Relaxed structures from a DFT study of Bi on In's site in free-standing monolayer InSe

They can include metastable forms and reference structures, such as a clean host or a free molecule. Learned potentials proposed many of the starting structures, and made any amorphous part.

A slab (BiIn71Se72, charge -2), relaxed in HSE06:
144
Lattice="24.2335 0 0 -12.1167 20.9868 0 0 0 21" pbc="T T F"
Se 8.064 2.326 7.639
Se 12.118 2.328 7.62
Se 16.177 2.332 7.647
Se 6.057 5.808 7.623
Se 10.101 5.822 7.606
Se 14.144 5.825 7.611
Se 18.186 5.811 7.647
Se -4.04 9.33 7.624
Se -0.004 9.32 7.64
Se 4.033 9.331 7.597
Se 8.082 9.324 7.602
Se 12.125 9.326 7.605
Se 16.16 9.327 7.619
Se -6.066 12.84 7.634
Se -2.03 12.832 7.635
Se 2.014 12.828 7.625
Se 6.051 12.827 7.596
Se 10.115 12.835 7.621
Se 14.136 12.838 7.636
Se -0.011 16.33 7.635
Se 4.043 16.329 7.638
Se -2.037 19.82 7.636
Se 2.016 19.821 7.624
Se 20.226 2.316 7.734
Se 0.004 2.356 7.67
Se -2.019 5.828 7.669
Se 2.017 5.819 7.677
Se -4.067 16.339 7.667
Se 8.083 16.327 7.671
Se -8.117 16.36 7.743
Se 12.144 16.362 7.749
Se -6.112 19.836 7.746
Se 6.057 19.82 7.663
Se 10.073 19.801 7.656
Se 4.016 2.289 7.755
Se -10.125 19.836 7.751
In 6.054 10.495 8.845
In 8.066 0.001 8.918
In 6.047 3.485 8.922
In 10.092 3.489 8.87
In 14.148 3.491 8.872
In 18.201 3.483 8.938
In -4.032 6.997 8.906
In -0.008 6.987 8.932
In 4.045 7.002 8.873
In 8.075 6.987 8.857
In 12.122 6.992 8.856
In 16.167 6.989 8.872
In -6.055 10.5 8.875
In -2.024 10.491 8.885
In 2.019 10.489 8.875
In 10.103 10.498 8.856
In 14.141 10.501 8.868
In -8.085 14 8.916
In -4.049 13.999 8.899
In -0.006 13.995 8.881
In 4.042 13.994 8.874
In 8.075 13.981 8.87
In 12.122 14.005 8.918
In -2.032 17.494 8.899
In 2.019 17.494 8.885
In 6.061 17.5 8.928
In -0.005 20.98 8.876
In 4.041 20.98 8.905
In -1.978 3.494 9.002
In 1.985 3.486 8.975
In -6.076 17.499 8.979
In 10.089 17.522 8.964
In 8.1 20.951 8.993
In 24.159 0.032 9.079
In -10.108 17.56 9.082
In -8.148 20.96 9.085
In 6.057 10.495 11.643
In 6.061 3.485 11.717
In 10.097 3.493 11.668
In 14.138 3.493 11.669
In 18.176 3.498 11.739
In -4.022 6.998 11.702
In -0.027 6.974 11.734
In 4.072 7.047 11.664
In 8.083 6.99 11.655
In 12.122 6.992 11.653
In 16.16 6.996 11.668
In -6.049 10.491 11.672
In -2.021 10.491 11.685
In 2.019 10.491 11.675
In 10.104 10.491 11.653
In 14.14 10.494 11.666
In 8.051 13.938 11.662
In -8.062 13.975 11.709
In -4.039 13.991 11.699
In -0.001 13.993 11.678
In 4.042 13.995 11.674
In 12.13 13.993 11.713
In -2.018 17.49 11.699
In 2.023 17.493 11.685
In 6.067 17.527 11.73
In -4.018 20.981 11.711
In 0.009 20.979 11.674
In 4.052 20.971 11.702
In 20.403 0.05 11.781
In 22.274 3.314 11.793
In 2.048 3.562 11.777
In 10.06 17.427 11.766
In -6.063 17.491 11.78
In -10.071 17.608 11.899
In -8.169 20.904 11.902
Bi 23.653 0.337 11.993
Se 12.116 2.333 12.919
Se 16.12 2.333 12.947
Se 10.107 5.834 12.911
Se 14.131 5.833 12.915
Se 6.078 5.852 12.927
Se 18.156 5.861 12.947
Se -4.045 9.347 12.941
Se 8.08 9.326 12.896
Se 12.118 9.317 12.91
Se 16.154 9.328 12.918
Se 0.002 9.351 12.937
Se 4.06 9.367 12.93
Se -2.011 12.825 12.936
Se 2.019 12.828 12.922
Se 6.036 12.789 12.928
Se 10.088 12.796 12.924
Se 8.009 16.203 12.948
Se 0.006 16.317 12.936
Se 4.024 16.313 12.935
Se 2.004 19.817 12.941
Se 6.031 19.844 12.948
Se 8.108 2.341 12.954
Se 4.074 2.358 13.001
Se -2.056 5.855 12.955
Se 2.089 5.954 12.953
Se -6.039 12.797 12.95
Se 14.144 12.793 12.952
Se -8.034 16.24 13.003
Se -4.005 16.304 12.972
Se 12.112 16.276 12.996
Se -5.965 19.823 13.004
Se -1.984 19.818 12.951
Se 20.127 2.372 13.067
Se 0.124 2.834 13.323
Se 9.74 19.462 13.309
Se -9.806 19.65 13.404

A slab (BiIn71Se72, charge -2), relaxed in HSE06:
144
Lattice="24.2335 0 0 -12.1167 20.9868 0 0 0 21" pbc="T T F"
Se 8.07 2.326 7.631
Se 12.121 2.327 7.616
Se 16.177 2.33 7.647
Se -2.016 5.846 7.641
Se 6.065 5.812 7.613
Se 10.106 5.825 7.602
Se 14.146 5.826 7.607
Se 18.188 5.81 7.64
Se -4.04 9.331 7.616
Se 0 9.322 7.631
Se 4.039 9.339 7.59
Se 8.088 9.33 7.6
Se 12.127 9.331 7.605
Se 16.161 9.328 7.617
Se -6.066 12.84 7.632
Se -2.029 12.831 7.63
Se 2.016 12.829 7.623
Se 6.057 12.834 7.599
Se 10.116 12.843 7.626
Se 14.135 12.842 7.638
Se -0.011 16.328 7.635
Se 4.043 16.331 7.643
Se -2.036 19.818 7.632
Se 2.017 19.819 7.626
Se 20.227 2.313 7.727
Se 0.015 2.369 7.652
Se 2.024 5.822 7.672
Se -4.067 16.338 7.664
Se 8.084 16.335 7.674
Se -8.117 16.362 7.744
Se 12.145 16.368 7.749
Se -10.118 19.841 7.744
Se -6.109 19.837 7.742
Se 6.071 19.828 7.685
Se 10.081 19.819 7.684
Se 4.021 2.293 7.755
In 6.058 10.498 8.843
In 8.068 0.004 8.913
In 6.055 3.49 8.914
In 10.094 3.492 8.864
In 14.147 3.493 8.869
In 18.205 3.485 8.931
In -4.027 6.997 8.901
In -0.006 6.988 8.926
In 4.052 7.006 8.862
In 8.08 6.991 8.852
In 12.126 6.995 8.853
In 16.172 6.988 8.867
In -6.05 10.499 8.872
In -2.022 10.487 8.878
In 2.02 10.487 8.87
In 10.106 10.503 8.857
In 14.144 10.503 8.868
In -8.081 14.001 8.915
In -4.048 13.998 8.895
In -0.006 13.991 8.878
In 4.042 13.992 8.874
In 8.078 13.989 8.876
In 12.125 14.012 8.921
In -2.033 17.493 8.897
In 2.017 17.492 8.887
In 6.061 17.501 8.929
In -0.007 20.981 8.873
In 4.04 20.982 8.904
In -1.971 3.523 8.987
In 1.988 3.492 8.977
In -6.073 17.5 8.977
In 10.093 17.527 8.963
In 8.113 20.974 9.008
In 24.186 0.063 9.079
In -10.106 17.57 9.08
In -8.143 20.964 9.082
In 8.088 6.994 11.649
In 6.062 10.499 11.641
In 6.074 3.489 11.709
In 10.101 3.496 11.662
In 14.136 3.495 11.666
In 18.18 3.491 11.731
In -0.039 6.942 11.729
In -3.996 6.966 11.7
In 12.127 6.995 11.65
In 16.168 6.991 11.664
In 4.08 7.053 11.653
In -6.039 10.479 11.669
In -2.019 10.477 11.679
In 2.014 10.475 11.67
In 10.109 10.496 11.654
In 14.144 10.496 11.666
In 8.055 13.948 11.67
In -8.058 13.972 11.708
In -4.038 13.984 11.695
In -0.005 13.982 11.676
In 4.033 13.979 11.674
In 12.131 14.004 11.717
In -2.023 17.485 11.697
In 2.011 17.485 11.686
In 6.045 17.494 11.731
In -4.019 20.983 11.706
In -0.005 20.98 11.67
In 4.012 20.974 11.7
In 22.314 3.14 11.76
In 2.059 3.564 11.784
In 10.056 17.438 11.761
In -6.061 17.49 11.777
In 8.113 20.979 11.806
In -10.068 17.615 11.897
In -8.165 20.909 11.899
Bi 23.706 0.366 11.999
Se 12.115 2.332 12.916
Se 16.117 2.331 12.944
Se -2.048 5.779 12.921
Se 10.111 5.836 12.906
Se 14.134 5.833 12.912
Se 6.085 5.856 12.92
Se 18.163 5.85 12.94
Se 2.103 5.964 12.941
Se -4.038 9.326 12.932
Se -0.001 9.329 12.928
Se 8.085 9.33 12.894
Se 12.121 9.32 12.909
Se 16.158 9.324 12.915
Se 4.066 9.37 12.924
Se -6.036 12.788 12.947
Se -2.013 12.813 12.932
Se 2.012 12.812 12.92
Se 6.039 12.794 12.929
Se 10.091 12.802 12.928
Se -0.002 16.308 12.936
Se 4.006 16.294 12.941
Se -1.991 19.814 12.95
Se 1.982 19.81 12.944
Se 8.116 2.342 12.95
Se 4.095 2.36 12.996
Se 14.144 12.798 12.951
Se -8.035 16.24 12.999
Se 8.01 16.218 12.959
Se -4.007 16.297 12.97
Se 12.106 16.294 12.998
Se -5.963 19.823 13
Se 5.954 19.801 12.985
Se 20.112 2.332 13.06
Se 9.74 19.527 13.248
Se 0.177 2.859 13.376
Se -9.792 19.649 13.41

A slab (BiIn71Se72, charge +2), relaxed in rev-vdW-DF2:
144
Lattice="24.2958 0 0 -12.1479 21.0408 0 0 0 21" pbc="T T F"
Se 8.118 2.342 7.836
Se 12.148 2.34 7.844
Se 16.178 2.341 7.836
Se 4.091 2.362 7.774
Se 20.205 2.363 7.772
Se 0.001 2.53 7.75
Se 10.128 5.848 7.85
Se 14.168 5.848 7.849
Se -2.035 5.867 7.819
Se 2.036 5.867 7.819
Se 6.087 5.86 7.837
Se 18.209 5.86 7.836
Se 12.148 9.346 7.849
Se -4.054 9.359 7.831
Se 0 9.356 7.822
Se 4.054 9.358 7.832
Se 8.1 9.351 7.844
Se 16.196 9.351 7.844
Se 10.117 12.84 7.836
Se 14.179 12.84 7.836
Se -6.07 12.851 7.831
Se -2.024 12.859 7.824
Se 2.024 12.859 7.824
Se 6.07 12.851 7.831
Se -8.085 16.345 7.819
Se 8.084 16.344 7.818
Se 12.148 16.316 7.773
Se -4.045 16.363 7.822
Se 0 16.365 7.824
Se 4.045 16.363 7.822
Se -9.959 19.777 7.751
Se 9.958 19.775 7.751
Se -6.05 19.87 7.819
Se -2.017 19.873 7.831
Se 2.016 19.873 7.831
Se 6.049 19.87 7.817
In -0.002 0.001 8.081
In 8.13 0.007 9.126
In 12.148 0.005 9.134
In 16.165 0.007 9.125
In 4.148 0.07 9.097
In 20.146 0.071 9.095
In 6.123 3.535 9.12
In 10.139 3.517 9.143
In 14.157 3.517 9.142
In 18.173 3.535 9.119
In 2.136 3.558 9.098
In 22.161 3.558 9.096
In 0 7.035 9.111
In 4.071 7.038 9.127
In 8.115 7.022 9.143
In 12.148 7.014 9.15
In 16.181 7.022 9.142
In 20.225 7.038 9.126
In -2.025 10.528 9.119
In 2.026 10.528 9.119
In 6.078 10.518 9.135
In 10.124 10.502 9.143
In 14.172 10.502 9.143
In 18.218 10.518 9.134
In -4.044 14.023 9.119
In 0 14.028 9.116
In 4.044 14.023 9.119
In 8.088 13.996 9.126
In 12.148 13.971 9.12
In 16.207 13.996 9.126
In 10.134 17.41 9.096
In 14.161 17.413 9.097
In -6.056 17.524 9.111
In -2.018 17.532 9.119
In 2.018 17.531 9.119
In 6.056 17.524 9.111
Bi 0.001 0.002 11.671
In 8.118 0.007 11.937
In 12.148 0.003 11.944
In 16.178 0.007 11.936
In 4.125 0.05 11.899
In 20.171 0.051 11.897
In 2.106 3.548 11.9
In 6.11 3.528 11.934
In 18.187 3.528 11.933
In 22.191 3.548 11.898
In 0 7.032 11.915
In 4.065 7.028 11.937
In 20.231 7.027 11.936
In -2.025 10.526 11.927
In 2.025 10.526 11.928
In 6.077 10.519 11.944
In 18.219 10.519 11.944
In -4.045 14.025 11.927
In 0 14.028 11.924
In 4.045 14.025 11.927
In 8.095 14.008 11.937
In 12.148 13.986 11.934
In 16.201 14.007 11.937
In 10.129 17.443 11.898
In 14.167 17.445 11.899
In -6.059 17.526 11.915
In -2.02 17.532 11.927
In 2.02 17.532 11.927
In 6.059 17.526 11.914
In 10.136 3.514 11.952
In 14.161 3.514 11.951
In 8.111 7.021 11.952
In 12.148 7.014 11.959
In 16.185 7.021 11.951
In 10.124 10.506 11.952
In 14.172 10.506 11.952
Se 0 2.282 13.112
Se -10.172 19.901 13.111
Se 10.173 19.901 13.108
Se 4.058 2.343 13.227
Se 8.099 2.336 13.234
Se 12.148 2.333 13.245
Se 16.198 2.336 13.233
Se 20.238 2.343 13.225
Se -2.013 5.831 13.214
Se 2.013 5.832 13.215
Se 6.073 5.846 13.234
Se 10.122 5.844 13.25
Se 14.174 5.844 13.249
Se 18.224 5.845 13.233
Se 0 9.346 13.219
Se -4.042 9.351 13.23
Se 4.042 9.352 13.23
Se 8.095 9.354 13.245
Se 12.148 9.353 13.25
Se 16.202 9.354 13.245
Se -6.071 12.865 13.23
Se -2.023 12.859 13.22
Se 2.024 12.859 13.22
Se 6.071 12.865 13.23
Se 10.122 12.86 13.234
Se 14.174 12.86 13.234
Se -8.105 16.383 13.214
Se -4.054 16.368 13.219
Se 0 16.364 13.22
Se 4.055 16.369 13.218
Se 8.105 16.383 13.214
Se 12.148 16.355 13.227
Se -6.092 19.869 13.214
Se -2.028 19.866 13.23
Se 2.029 19.866 13.23
Se 6.093 19.869 13.213

A slab (BiIn71Se72, charge +1, net moment 1 μB), relaxed in rev-vdW-DF2:
144
Lattice="24.2958 0 0 -12.1479 21.0408 0 0 0 21" pbc="T T F"
Se 4.059 2.344 7.792
Se 8.103 2.338 7.794
Se 12.148 2.338 7.792
Se 16.193 2.341 7.796
Se 20.236 2.345 7.795
Se -0.001 2.42 7.763
Se 6.077 5.848 7.794
Se 10.126 5.846 7.791
Se 14.173 5.847 7.796
Se 18.219 5.85 7.803
Se -2.031 5.861 7.805
Se 2.028 5.86 7.801
Se -4.051 9.357 7.804
Se -0.002 9.356 7.802
Se 4.049 9.356 7.793
Se 8.099 9.352 7.792
Se 12.15 9.351 7.796
Se 16.199 9.353 7.804
Se -6.07 12.854 7.804
Se -2.026 12.858 7.803
Se 2.022 12.858 7.796
Se 6.07 12.855 7.79
Se 10.124 12.854 7.796
Se 14.176 12.854 7.803
Se -8.087 16.351 7.805
Se -4.046 16.361 7.802
Se -0.001 16.363 7.796
Se 4.045 16.363 7.792
Se 8.089 16.353 7.795
Se 12.149 16.352 7.795
Se -10.051 19.829 7.763
Se 10.051 19.83 7.763
Se -6.058 19.867 7.801
Se -2.021 19.869 7.793
Se 2.02 19.87 7.79
Se 6.059 19.869 7.795
In 0.001 -0.002 8.816
In 4.088 0.014 9.074
In 8.119 0.005 9.087
In 12.148 0.002 9.084
In 16.177 0.004 9.085
In 20.207 0.014 9.073
In 2.055 3.533 9.075
In 6.095 3.519 9.086
In 10.13 3.512 9.083
In 14.166 3.512 9.086
In 18.201 3.519 9.091
In 22.241 3.533 9.077
In 0 7.029 9.094
In 4.063 7.029 9.087
In 8.107 7.017 9.084
In 12.148 7.014 9.087
In 16.189 7.017 9.094
In 20.233 7.029 9.097
In -2.026 10.525 9.097
In 2.027 10.525 9.089
In 6.076 10.519 9.084
In 10.124 10.512 9.087
In 14.171 10.512 9.094
In 18.22 10.519 9.099
In -4.046 14.024 9.097
In 0 14.027 9.09
In 4.047 14.024 9.084
In 8.092 14.008 9.085
In 12.148 14.003 9.092
In 16.204 14.008 9.097
In -6.061 17.526 9.094
In -2.02 17.534 9.089
In 2.02 17.534 9.084
In 6.061 17.527 9.083
In 10.115 17.492 9.074
In 14.181 17.493 9.077
In 4.124 0.024 11.879
In 8.124 0.005 11.895
In 12.148 0.003 11.891
In 16.172 0.006 11.893
In 20.173 0.025 11.878
In 6.097 3.521 11.895
In 10.13 3.513 11.891
In 14.165 3.513 11.894
In 18.199 3.521 11.901
In 2.082 3.56 11.879
In 22.213 3.56 11.882
In 0 7.031 11.899
In 4.066 7.034 11.895
In 8.107 7.017 11.891
In 12.148 7.014 11.895
In 16.189 7.017 11.902
In 20.23 7.034 11.905
In -2.026 10.525 11.904
In 2.026 10.525 11.897
In 6.076 10.519 11.892
In 10.125 10.511 11.894
In 14.171 10.511 11.902
In 18.22 10.519 11.906
In -4.046 14.023 11.904
In 0 14.027 11.897
In 4.046 14.024 11.891
In 8.091 14.003 11.893
In 12.148 14 11.901
In 16.206 14.003 11.905
In -6.059 17.525 11.899
In -2.02 17.533 11.897
In 2.02 17.533 11.891
In 6.059 17.526 11.889
In 10.108 17.459 11.878
In 14.189 17.457 11.881
Bi 0 0.002 12.014
Se 4.056 2.342 13.187
Se 8.105 2.34 13.186
Se 12.147 2.338 13.184
Se 16.19 2.338 13.188
Se 20.24 2.341 13.19
Se 0 2.473 13.237
Se 6.079 5.849 13.186
Se 10.124 5.845 13.185
Se 14.169 5.845 13.19
Se 18.217 5.848 13.196
Se -2.029 5.862 13.195
Se 2.032 5.862 13.19
Se 12.146 9.349 13.19
Se -4.049 9.359 13.201
Se 0.002 9.356 13.194
Se 4.052 9.359 13.19
Se 8.098 9.351 13.184
Se 16.196 9.351 13.196
Se -6.068 12.855 13.201
Se -2.021 12.86 13.194
Se 2.025 12.86 13.187
Se 6.068 12.854 13.187
Se 10.12 12.852 13.189
Se 14.173 12.853 13.196
Se -8.087 16.353 13.195
Se -4.044 16.364 13.193
Se 0.002 16.365 13.187
Se 4.046 16.363 13.183
Se 8.086 16.352 13.185
Se 12.147 16.359 13.19
Se -10.007 19.805 13.236
Se 10.008 19.806 13.235
Se -6.055 19.87 13.19
Se -2.017 19.87 13.19
Se 2.018 19.869 13.187
Se 6.056 19.868 13.185

A slab (BiIn71Se72), relaxed in rev-vdW-DF2:
144
Lattice="24.2958 0 0 -12.1479 21.0408 0 0 0 21" pbc="T T F"
Se 8.092 2.341 7.731
Se 12.148 2.34 7.718
Se 16.203 2.341 7.73
Se -2.021 5.84 7.748
Se 2.021 5.84 7.749
Se 6.073 5.838 7.731
Se 10.123 5.845 7.717
Se 14.173 5.845 7.717
Se 18.222 5.838 7.73
Se 0 9.346 7.733
Se -4.048 9.353 7.715
Se 4.048 9.353 7.715
Se 8.1 9.35 7.718
Se 12.148 9.351 7.717
Se 16.196 9.351 7.718
Se -6.072 12.86 7.715
Se -2.025 12.859 7.722
Se 2.025 12.858 7.722
Se 6.072 12.859 7.715
Se 10.129 12.862 7.729
Se 14.167 12.862 7.73
Se -8.101 16.371 7.748
Se -4.055 16.369 7.734
Se -0.001 16.366 7.722
Se 4.054 16.368 7.732
Se 8.101 16.37 7.745
Se -6.081 19.872 7.75
Se -2.025 19.871 7.716
Se 2.024 19.871 7.715
Se 6.08 19.872 7.747
Se 4.041 2.334 7.769
Se 20.255 2.334 7.767
Se 12.148 16.374 7.766
Se 10.168 19.898 7.85
Se 0 2.286 7.853
Se -10.168 19.898 7.851
In 8.107 0.002 9.016
In 12.148 0.001 9.003
In 16.189 0.001 9.014
In 6.076 3.508 9.036
In 10.124 3.509 9.01
In 14.171 3.509 9.01
In 18.22 3.508 9.034
In -4.055 7.021 9.015
In 0 7.016 9.038
In 4.055 7.021 9.015
In 8.101 7.013 9.01
In 12.148 7.014 9.006
In 16.195 7.014 9.01
In -6.074 10.521 9.003
In -2.027 10.521 9.013
In 2.027 10.521 9.013
In 6.074 10.52 9.003
In 10.125 10.518 9.009
In 14.171 10.518 9.01
In -8.095 14.019 9.015
In -4.051 14.025 9.013
In 0 14.028 9.011
In 4.05 14.025 9.012
In 8.095 14.019 9.014
In 12.148 14.025 9.034
In -6.073 17.533 9.039
In -2.023 17.537 9.013
In 2.023 17.537 9.012
In 6.073 17.533 9.036
In -2.024 3.514 9.055
In 2.024 3.514 9.056
In -10.118 17.531 9.053
In 10.117 17.53 9.052
In -8.094 21.037 9.056
In 8.093 21.037 9.053
In 0 -0.001 9.309
In 8.139 0.001 11.821
In 12.148 0.002 11.809
In 16.157 0.002 11.819
In 6.081 3.511 11.843
In 10.127 3.512 11.816
In 14.169 3.512 11.816
In 18.215 3.511 11.842
In -4.071 7.049 11.82
In 0 7.031 11.846
In 4.071 7.049 11.82
In 8.105 7.015 11.816
In 12.148 7.014 11.813
In 16.191 7.014 11.816
In -6.076 10.52 11.809
In -2.028 10.527 11.82
In 2.028 10.527 11.82
In 6.076 10.52 11.809
In 10.126 10.515 11.816
In 14.17 10.515 11.816
In -8.079 13.991 11.82
In -4.046 14.022 11.82
In 0 14.028 11.816
In 4.046 14.022 11.819
In 8.079 13.991 11.819
In 12.148 14.018 11.841
In -6.06 17.526 11.846
In -2.018 17.534 11.82
In 2.018 17.534 11.819
In 6.06 17.526 11.844
In 4.134 0.002 11.855
In 20.162 0.001 11.853
In -2.069 3.583 11.855
In 2.07 3.583 11.855
In 10.081 17.458 11.851
In 14.214 17.458 11.853
Bi 0 0.002 12.411
Se 4.058 2.344 13.149
Se 8.113 2.339 13.115
Se 12.148 2.338 13.103
Se 16.183 2.339 13.114
Se 20.237 2.343 13.148
Se 10.128 5.847 13.108
Se 14.169 5.847 13.107
Se -2.058 5.918 13.137
Se 2.058 5.918 13.138
Se 6.082 5.857 13.115
Se 18.214 5.857 13.114
Se 12.148 9.347 13.107
Se -4.058 9.375 13.115
Se 0 9.375 13.117
Se 4.058 9.375 13.116
Se 8.098 9.352 13.103
Se 16.197 9.352 13.103
Se -6.059 12.84 13.116
Se 6.059 12.84 13.115
Se 10.117 12.846 13.114
Se 14.179 12.846 13.115
Se -2.021 12.861 13.11
Se 2.021 12.861 13.109
Se -8.054 16.301 13.136
Se 8.054 16.301 13.135
Se -4.03 16.354 13.117
Se 0 16.361 13.109
Se 4.03 16.355 13.115
Se 12.147 16.354 13.146
Se -5.997 19.865 13.137
Se -2 19.868 13.116
Se 2.001 19.868 13.115
Se 5.997 19.865 13.135
Se 0 2.702 13.285
Se -9.813 19.691 13.285
Se 9.813 19.691 13.283

A slab (BiIn71Se72, charge -1, net moment 1 μB), relaxed in rev-vdW-DF2:
144
Lattice="24.2958 0 0 -12.1479 21.0408 0 0 0 21" pbc="T T F"
Se 8.09 2.342 7.723
Se 12.145 2.341 7.712
Se 16.201 2.342 7.724
Se -2.024 5.839 7.743
Se 2.019 5.84 7.743
Se 6.071 5.839 7.724
Se 10.121 5.846 7.711
Se 14.17 5.846 7.711
Se 18.221 5.839 7.723
Se -0.002 9.346 7.726
Se -4.05 9.352 7.709
Se 4.045 9.353 7.709
Se 8.098 9.351 7.712
Se 12.145 9.352 7.71
Se 16.193 9.351 7.711
Se -6.075 12.861 7.708
Se -2.027 12.859 7.716
Se 2.022 12.859 7.716
Se 6.07 12.86 7.709
Se 10.126 12.863 7.722
Se 14.165 12.863 7.721
Se -8.104 16.371 7.74
Se -4.056 16.369 7.724
Se -0.003 16.367 7.716
Se 4.051 16.369 7.725
Se 8.099 16.371 7.741
Se -6.082 19.874 7.741
Se -2.028 19.872 7.709
Se 2.023 19.872 7.71
Se 6.078 19.874 7.742
Se -0.002 2.286 7.829
Se 4.038 2.336 7.763
Se 20.253 2.335 7.765
Se 12.145 16.376 7.76
Se -10.171 19.899 7.821
Se 10.165 19.899 7.825
In 8.104 0.004 9.009
In 12.145 0.002 8.997
In 16.187 0.004 9.008
In -2.021 3.511 9.047
In 2.017 3.512 9.046
In 6.074 3.509 9.03
In 10.121 3.51 9.004
In 14.169 3.51 9.003
In 18.217 3.509 9.029
In -0.002 7.017 9.031
In 4.053 7.021 9.008
In 8.098 7.014 9.004
In 12.145 7.015 9
In 16.193 7.015 9.003
In 20.239 7.021 9.008
In -6.076 10.521 8.995
In -2.029 10.522 9.006
In 2.025 10.521 9.007
In 6.072 10.521 8.996
In 10.122 10.52 9.002
In 14.169 10.52 9.002
In -4.053 14.027 9.005
In -0.003 14.029 9.004
In 4.048 14.026 9.006
In 8.094 14.02 9.006
In 12.146 14.026 9.027
In 16.197 14.02 9.007
In -10.12 17.539 9.039
In -6.075 17.534 9.028
In -2.026 17.538 9.006
In 2.021 17.537 9.006
In 6.07 17.534 9.03
In 10.115 17.538 9.043
In -8.102 21.036 9.041
In 8.096 21.035 9.045
In -0.001 -0.002 9.282
In 4.123 0.004 11.845
In 8.135 0.004 11.816
In 12.145 0.004 11.805
In 16.155 0.005 11.815
In 20.165 0.002 11.849
In 6.078 3.513 11.84
In 10.124 3.513 11.813
In 14.167 3.513 11.813
In 18.212 3.513 11.84
In -0.002 7.032 11.842
In 4.07 7.049 11.815
In 8.102 7.016 11.813
In 12.146 7.015 11.809
In 16.189 7.016 11.812
In 20.221 7.048 11.815
In -2.03 10.528 11.816
In 2.025 10.528 11.816
In 6.074 10.521 11.804
In 10.123 10.517 11.812
In 14.168 10.517 11.811
In 18.217 10.521 11.803
In -4.049 14.024 11.815
In -0.003 14.029 11.812
In 4.044 14.023 11.816
In 8.079 13.992 11.813
In 12.146 14.02 11.837
In 16.212 13.993 11.813
In -6.063 17.528 11.838
In -2.022 17.536 11.816
In 2.016 17.535 11.816
In 6.057 17.527 11.84
In 10.082 17.466 11.846
In 14.206 17.468 11.843
In -2.066 3.575 11.851
In 2.063 3.577 11.85
Bi 0 0.002 12.393
Se 4.054 2.343 13.142
Se 8.11 2.34 13.113
Se 12.146 2.339 13.1
Se 16.181 2.34 13.113
Se 20.236 2.343 13.144
Se 10.125 5.849 13.104
Se 14.166 5.849 13.103
Se -2.061 5.913 13.129
Se 2.056 5.914 13.129
Se 6.079 5.858 13.113
Se 18.212 5.858 13.112
Se 12.146 9.349 13.102
Se -4.061 9.374 13.11
Se -0.003 9.375 13.113
Se 4.056 9.375 13.111
Se 8.096 9.353 13.1
Se 16.195 9.353 13.099
Se -6.063 12.842 13.109
Se 6.058 12.842 13.11
Se 10.115 12.848 13.11
Se 14.176 12.848 13.11
Se -2.024 12.863 13.105
Se 2.018 12.862 13.106
Se -8.062 16.305 13.125
Se 8.055 16.304 13.127
Se -4.035 16.356 13.112
Se -0.003 16.363 13.106
Se 4.028 16.356 13.113
Se 12.145 16.358 13.14
Se -6.005 19.869 13.127
Se -2.005 19.871 13.111
Se 2 19.871 13.111
Se 5.997 19.868 13.129
Se -0.001 2.694 13.292
Se -9.82 19.696 13.289
Se 9.818 19.696 13.287
